Relaxed crystal structures

Pb(OH)Br (C2/m), relaxed in r2SCAN+rVV10:
{"group": "C2/m", "cell": {"a": 11.356, "b": 4.066, "c": 7.432, "beta": 118.69}, "sites": [["Pb", "4i", 0.1722, 0, 0.2444], ["O", "4i", 0.2054, 0, 0.5867], ["H", "4i", 0.1248, 0, 0.6006], ["Br", "4i", 0.4336, 0, 0.1953]]}

Sn(OH)Cl (P-1), relaxed in r2SCAN+rVV10:
{"group": "P-1", "cell": {"a": 5.723, "b": 3.877, "c": 7.465, "alpha": 94.48, "beta": 115.88, "gamma": 104.85}, "sites": [["Sn", "2i", 0.3124, 0.103, 0.2563], ["O", "2i", 0.4041, 0.2086, 0.5744], ["H", "2i", 0.2545, 0.2001, 0.6055], ["Cl", "2i", 0.9198, 0.5014, 0.231]]}

Ge(OH)Cl (C2/m), relaxed in r2SCAN+rVV10:
{"group": "C2/m", "cell": {"a": 11.08, "b": 3.614, "c": 7.403, "beta": 123.9}, "sites": [["Ge", "4i", 0.1324, 0, 0.2693], ["O", "4i", 0.2067, 0, 0.5761], ["H", "4i", 0.1381, 0, 0.6185], ["Cl", "4i", 0.4445, 0, 0.2171]]}

Ge(OH)Br (P-1), relaxed in r2SCAN+rVV10:
{"group": "P-1", "cell": {"a": 5.759, "b": 4.209, "c": 7.295, "alpha": 96.33, "beta": 119.25, "gamma": 106.38}, "sites": [["Ge", "2i", 0.277, 0.0077, 0.265], ["O", "2i", 0.427, 0.1778, 0.5801], ["H", "2i", 0.3196, 0.2364, 0.6394], ["Br", "2i", 0.8641, 0.4764, 0.2008]]}
